Relaxed structures: Pnma PbBr2(001) on F-43m GaAs(111)B

3 cells of PbBr2(001) on 8 of GaAs(111)B, with [100] along [10-1]; the film is strained by −0.3% and −2.5% in the plane and +1.8% along its normal. The learned potential PET-MAD placed the film on the substrate, for up to three pairs of terminations. DFT then relaxed up to 6 Å on each side of the interface, with the rest of the substrate held and the rest of the film rigid, and the same atoms of each slab alone.

The interface (56 As, 48 Br, 56 Ga and 24 Pb atoms), relaxed in r2SCAN+rVV10:
184
Lattice="7.9899 0 0 0 13.8389 0 0 0 56" pbc="T T F"
Ga 3.992 2.481 7.517
Ga 2.153 5.671 7.513
Ga 5.836 5.673 7.517
Ga 7.987 9.4 7.517
Ga 1.841 12.592 7.517
Ga 6.148 12.59 7.513
As 7.987 0.291 7.601
As 1.741 3.31 7.598
As 6.244 3.308 7.599
As 3.992 7.21 7.601
As 2.249 10.227 7.599
As 5.736 10.229 7.598
As 0 6.915 7.661
As 3.995 13.834 7.661
Ga 0.002 0.004 10.082
Ga 1.993 3.455 10.079
Ga 5.999 3.454 10.082
Ga 3.997 6.924 10.082
Ga 2.004 10.374 10.082
Ga 5.988 10.374 10.079
Ga 3.998 -0.001 10.157
Ga 0.003 6.918 10.157
As 1.993 1.155 10.947
As 6.001 1.155 10.947
As 0.002 4.604 10.947
As 3.996 4.611 10.936
As 2.006 8.074 10.947
As 5.988 8.075 10.947
As 0.001 11.53 10.936
As 3.997 11.524 10.947
Ga 1.998 1.153 13.383
Ga 5.992 1.153 13.383
Ga 0 4.613 13.383
Ga 3.995 4.613 13.383
Ga 1.998 8.073 13.383
Ga 5.992 8.073 13.383
Ga 0 11.532 13.383
Ga 3.995 11.532 13.383
As 0 2.307 14.199
As 3.995 2.307 14.199
As 1.998 5.766 14.199
As 5.992 5.766 14.199
As 0 9.226 14.199
As 3.995 9.226 14.199
As 1.998 12.686 14.199
As 5.992 12.686 14.199
Ga 0 2.307 16.645
Ga 3.995 2.307 16.645
Ga 1.998 5.766 16.645
Ga 5.992 5.766 16.645
Ga 0 9.226 16.645
Ga 3.995 9.226 16.645
Ga 1.998 12.686 16.645
Ga 5.992 12.686 16.645
As 0 0 17.461
As 3.995 0 17.461
As 1.998 3.46 17.461
As 5.992 3.46 17.461
As 0 6.919 17.461
As 3.995 6.919 17.461
As 1.998 10.379 17.461
As 5.992 10.379 17.461
Ga 0 0 19.907
Ga 3.995 0 19.907
Ga 1.998 3.46 19.907
Ga 5.992 3.46 19.907
Ga 0 6.919 19.907
Ga 3.995 6.919 19.907
Ga 1.998 10.379 19.907
Ga 5.992 10.379 19.907
As 1.998 1.153 20.723
As 5.992 1.153 20.723
As 0 4.613 20.723
As 3.995 4.613 20.723
As 1.998 8.073 20.723
As 5.992 8.073 20.723
As 0 11.532 20.723
As 3.995 11.532 20.723
Ga 1.998 1.153 23.169
Ga 5.992 1.153 23.169
Ga 0 4.613 23.169
Ga 3.995 4.613 23.169
Ga 1.998 8.073 23.169
Ga 5.992 8.073 23.169
Ga 0 11.532 23.169
Ga 3.995 11.532 23.169
As 5.988 12.677 23.833
As 4.009 9.229 23.927
As 4.003 2.299 24.027
As 7.981 2.298 23.988
As 1.998 5.771 24.042
As 5.995 5.76 24.009
As 7.985 9.233 24.013
As 2.002 12.692 24.019
Ga 5.959 12.71 26.209
Ga 4.018 9.173 26.354
Ga 4.171 2.313 26.522
Ga 7.816 2.289 26.455
Ga 5.997 5.723 26.503
Ga 7.937 9.207 26.517
Ga 2.016 12.764 26.524
Ga 1.954 5.899 26.566
As 1.982 3.415 27.08
As 2.026 10.385 27.1
As 7.889 13.783 27.244
As 5.945 10.453 27.285
As 4.042 6.948 27.376
As 7.911 6.953 27.419
As 4.093 13.822 27.355
As 6.017 3.488 27.568
Ga 1.7 3.232 29.424
Ga 2.682 9.988 29.435
Pb 5.992 12.668 29.355
Pb 5.199 8.46 29.713
Br 0.873 1.111 30.351
Br 0.43 4.966 30.487
Br 0.54 9.655 30.587
Br 3.153 12.128 30.751
Br 3.586 3.267 30.894
Br 3.093 7.147 31.258
Pb 6.538 2.818 31.538
Br 5.552 0.314 32.675
Br 5.43 9.713 32.67
Br 5.669 5.147 33.027
Pb 2.423 9.543 33.057
Pb 2.409 0.304 33.156
Pb 2.543 5.185 33.25
Br 0.534 12.066 33.586
Br 0.449 2.675 33.77
Br 0.499 7.31 33.761
Br 4.471 2.688 35.424
Br 4.451 7.354 35.443
Br 4.474 11.987 35.433
Pb 6.508 0.422 36.066
Pb 6.508 5.035 36.066
Pb 6.508 9.648 36.066
Br 1.764 0.421 36.174
Br 1.764 5.034 36.174
Br 1.764 9.647 36.174
Br 7.483 2.726 37.751
Br 7.483 7.339 37.751
Br 7.483 11.952 37.751
Pb 2.748 2.728 37.855
Pb 2.748 7.34 37.855
Pb 2.748 11.954 37.855
Br 4.768 0.422 38.529
Br 4.768 5.035 38.529
Br 4.768 9.648 38.529
Br 0.777 0.423 40.269
Br 0.777 5.036 40.269
Br 0.777 9.649 40.269
Pb 6.745 2.725 40.94
Pb 6.745 7.338 40.94
Pb 6.745 11.951 40.94
Br 3.488 2.726 41.047
Br 3.488 7.339 41.047
Br 3.488 11.952 41.047
Br 5.756 0.423 42.623
Br 5.756 5.036 42.623
Br 5.756 9.649 42.623
Pb 2.512 0.42 42.733
Pb 2.512 5.033 42.733
Pb 2.512 9.646 42.733
Br 0.489 2.725 43.401
Br 0.489 7.338 43.401
Br 0.489 11.951 43.401
Br 4.455 2.727 45.194
Br 4.455 7.34 45.194
Br 4.455 11.953 45.194
Br 1.616 0.42 45.907
Br 1.616 5.033 45.907
Br 1.616 9.646 45.907
Pb 6.472 0.423 46.147
Pb 6.472 5.036 46.147
Pb 6.472 9.649 46.147
Pb 2.707 2.731 47.472
Pb 2.707 7.344 47.472
Pb 2.707 11.957 47.472
Br 7.411 2.725 47.823
Br 7.411 7.338 47.823
Br 7.411 11.951 47.823
Br 4.499 0.422 48.423
Br 4.499 5.035 48.423
Br 4.499 9.648 48.423

The strained slab of Pnma PbBr2(001) alone (48 Br and 24 Pb atoms), relaxed in r2SCAN+rVV10:
72
Lattice="7.9899 0 0 0 13.8389 0 0 0 32" pbc="T T F"
Br 0.526 0.418 6.983
Br 0.526 5.03 6.983
Br 0.526 9.643 6.983
Br 3.442 2.724 7.593
Br 3.442 7.336 7.593
Br 3.442 11.949 7.593
Pb 6.724 2.728 7.942
Pb 6.724 7.341 7.942
Pb 6.724 11.954 7.942
Pb 2.504 0.42 9.265
Pb 2.504 5.033 9.265
Pb 2.504 9.646 9.265
Br 5.635 0.418 9.497
Br 5.635 5.031 9.497
Br 5.635 9.644 9.497
Br 0.491 2.724 10.22
Br 0.491 7.337 10.22
Br 0.491 11.95 10.22
Br 4.618 2.725 12.04
Br 4.618 7.338 12.04
Br 4.618 11.951 12.04
Pb 6.62 0.418 12.66
Pb 6.62 5.031 12.66
Pb 6.62 9.644 12.66
Br 1.877 0.418 12.768
Br 1.877 5.031 12.768
Br 1.877 9.644 12.768
Br 7.596 2.723 14.345
Br 7.596 7.336 14.345
Br 7.596 11.949 14.345
Pb 2.861 2.724 14.45
Pb 2.861 7.337 14.45
Pb 2.861 11.95 14.45
Br 4.881 0.419 15.124
Br 4.881 5.032 15.124
Br 4.881 9.645 15.124
Br 0.889 0.419 16.863
Br 0.889 5.032 16.863
Br 0.889 9.645 16.863
Pb 6.858 2.721 17.534
Pb 6.858 7.334 17.534
Pb 6.858 11.947 17.534
Br 3.601 2.722 17.641
Br 3.601 7.335 17.641
Br 3.601 11.948 17.641
Br 5.869 0.42 19.217
Br 5.869 5.033 19.217
Br 5.869 9.646 19.217
Pb 2.625 0.416 19.327
Pb 2.625 5.029 19.327
Pb 2.625 9.642 19.327
Br 0.602 2.721 19.995
Br 0.602 7.334 19.995
Br 0.602 11.947 19.995
Br 4.568 2.724 21.788
Br 4.568 7.336 21.788
Br 4.568 11.949 21.788
Br 1.729 0.416 22.501
Br 1.729 5.029 22.501
Br 1.729 9.642 22.501
Pb 6.585 0.419 22.741
Pb 6.585 5.032 22.741
Pb 6.585 9.645 22.741
Pb 2.819 2.727 24.066
Pb 2.819 7.34 24.066
Pb 2.819 11.953 24.066
Br 7.524 2.722 24.417
Br 7.524 7.335 24.417
Br 7.524 11.948 24.417
Br 4.612 0.418 25.017
Br 4.612 5.031 25.017
Br 4.612 9.644 25.017

The interface (56 As, 48 Br, 56 Ga and 24 Pb atoms), relaxed in r2SCAN+rVV10:
184
Lattice="7.9899 0 0 0 13.8389 0 0 0 56" pbc="T T F"
As 5.987 5.761 6.552
As 1.992 12.681 6.552
Ga 5.987 3.704 8.11
Ga 4.208 6.794 8.119
Ga 7.767 6.79 8.121
Ga 1.992 10.624 8.11
Ga 0.213 13.713 8.119
Ga 3.772 13.71 8.121
As 5.984 1.148 8.639
As 1.989 8.068 8.639
Ga 1.994 3.463 8.994
Ga 5.989 10.382 8.994
As 1.994 1.129 9.258
As 4.017 4.624 9.262
As 7.96 4.619 9.259
As 5.988 8.049 9.258
As 0.022 11.543 9.262
As 3.965 11.538 9.259
Ga 5.992 1.155 11.356
Ga 1.997 8.075 11.356
Ga 1.997 1.166 11.68
Ga 0.011 4.606 11.68
Ga 3.985 4.607 11.683
Ga 5.992 8.085 11.68
Ga 4.006 11.526 11.68
Ga 7.98 11.526 11.683
As 0 2.307 12.414
As 3.995 2.307 12.414
As 1.998 5.766 12.414
As 5.992 5.766 12.414
As 0 9.226 12.414
As 3.995 9.226 12.414
As 1.998 12.686 12.414
As 5.992 12.686 12.414
Ga 0 2.307 14.861
Ga 3.995 2.307 14.861
Ga 1.998 5.766 14.861
Ga 5.992 5.766 14.861
Ga 0 9.226 14.861
Ga 3.995 9.226 14.861
Ga 1.998 12.686 14.861
Ga 5.992 12.686 14.861
As 0 0 15.676
As 3.995 0 15.676
As 1.998 3.46 15.676
As 5.992 3.46 15.676
As 0 6.919 15.676
As 3.995 6.919 15.676
As 1.998 10.379 15.676
As 5.992 10.379 15.676
Ga 0 0 18.123
Ga 3.995 0 18.123
Ga 1.998 3.46 18.123
Ga 5.992 3.46 18.123
Ga 0 6.919 18.123
Ga 3.995 6.919 18.123
Ga 1.998 10.379 18.123
Ga 5.992 10.379 18.123
As 1.998 1.153 18.938
As 5.992 1.153 18.938
As 0 4.613 18.938
As 3.995 4.613 18.938
As 1.998 8.073 18.938
As 5.992 8.073 18.938
As 0 11.532 18.938
As 3.995 11.532 18.938
Ga 1.998 1.153 21.384
Ga 5.992 1.153 21.384
Ga 0 4.613 21.384
Ga 3.995 4.613 21.384
Ga 1.998 8.073 21.384
Ga 5.992 8.073 21.384
Ga 0 11.532 21.384
Ga 3.995 11.532 21.384
As 0 2.307 22.2
As 3.995 2.307 22.2
As 1.998 5.766 22.2
As 5.992 5.766 22.2
As 0 9.226 22.2
As 3.995 9.226 22.2
As 1.998 12.686 22.2
As 5.992 12.686 22.2
Ga 0.009 2.291 24.648
Ga 2.014 5.777 24.646
Ga 5.985 5.775 24.64
Ga 3.988 9.202 24.647
Ga 6.017 12.689 24.644
Ga 3.991 2.311 24.672
Ga 0.008 9.223 24.672
Ga 1.988 12.703 24.651
As 0.001 0.003 25.435
As 4.004 6.911 25.426
As 1.969 3.49 25.494
As 6.029 3.478 25.469
As 0 6.881 25.487
As 2.031 10.407 25.484
As 5.957 10.384 25.47
As 4.013 13.804 25.478
Ga 4.001 6.881 27.847
Ga 0.021 0.013 27.859
Ga 4.015 0.556 27.855
Ga 2.49 3.222 27.883
Ga 5.583 3.251 27.864
Ga 0.012 7.421 27.882
Ga 1.524 10.102 27.864
Ga 6.424 10.113 27.854
As 1.955 1.129 28.912
As 6.09 1.153 28.942
As 2.094 8.022 28.901
As 5.908 8.02 28.94
As 7.962 11.615 28.916
As 4.037 4.695 28.997
Br 0.318 4.584 31.2
Br 0.379 9.208 31.638
Br 0.387 13.812 31.639
Br 3.256 2.263 32.107
Br 3.254 6.912 32.073
Br 3.261 11.508 32.054
Pb 6.45 2.29 32.232
Pb 6.483 6.901 32.23
Pb 6.518 11.492 32.332
Pb 2.291 4.585 33.731
Br 5.443 4.598 33.869
Pb 2.342 9.202 33.853
Br 5.471 9.175 33.895
Pb 2.363 13.815 33.87
Br 5.48 13.831 33.894
Br 0.285 2.331 34.609
Br 0.285 6.85 34.613
Br 0.264 11.503 34.69
Br 4.45 2.277 36.403
Br 4.451 6.896 36.407
Br 4.445 11.508 36.388
Pb 6.476 4.588 37.015
Pb 6.476 9.201 37.015
Pb 6.476 13.814 37.015
Br 1.733 4.588 37.123
Br 1.733 9.2 37.123
Br 1.733 13.813 37.123
Br 7.452 2.279 38.7
Br 7.452 6.892 38.7
Br 7.452 11.505 38.7
Pb 2.717 2.281 38.805
Pb 2.717 6.894 38.805
Pb 2.717 11.507 38.805
Br 4.737 4.588 39.479
Br 4.737 9.201 39.479
Br 4.737 13.814 39.479
Br 0.745 4.589 41.218
Br 0.745 9.202 41.218
Br 0.745 13.815 41.218
Pb 6.714 2.278 41.889
Pb 6.714 6.891 41.889
Pb 6.714 11.504 41.889
Br 3.457 2.279 41.996
Br 3.457 6.892 41.996
Br 3.457 11.505 41.996
Br 5.725 4.589 43.572
Br 5.725 9.202 43.572
Br 5.725 13.815 43.572
Pb 2.481 4.586 43.682
Pb 2.481 9.199 43.682
Pb 2.481 13.812 43.682
Br 0.458 2.278 44.35
Br 0.458 6.891 44.35
Br 0.458 11.504 44.35
Br 4.424 2.28 46.143
Br 4.424 6.893 46.143
Br 4.424 11.506 46.143
Br 1.585 4.586 46.856
Br 1.585 9.199 46.856
Br 1.585 13.812 46.856
Pb 6.441 4.589 47.096
Pb 6.441 9.202 47.096
Pb 6.441 13.815 47.096
Pb 2.675 2.284 48.421
Pb 2.675 6.897 48.421
Pb 2.675 11.51 48.421
Br 7.38 2.279 48.772
Br 7.38 6.891 48.772
Br 7.38 11.505 48.772
Br 4.468 4.588 49.372
Br 4.468 9.201 49.372
Br 4.468 13.813 49.372
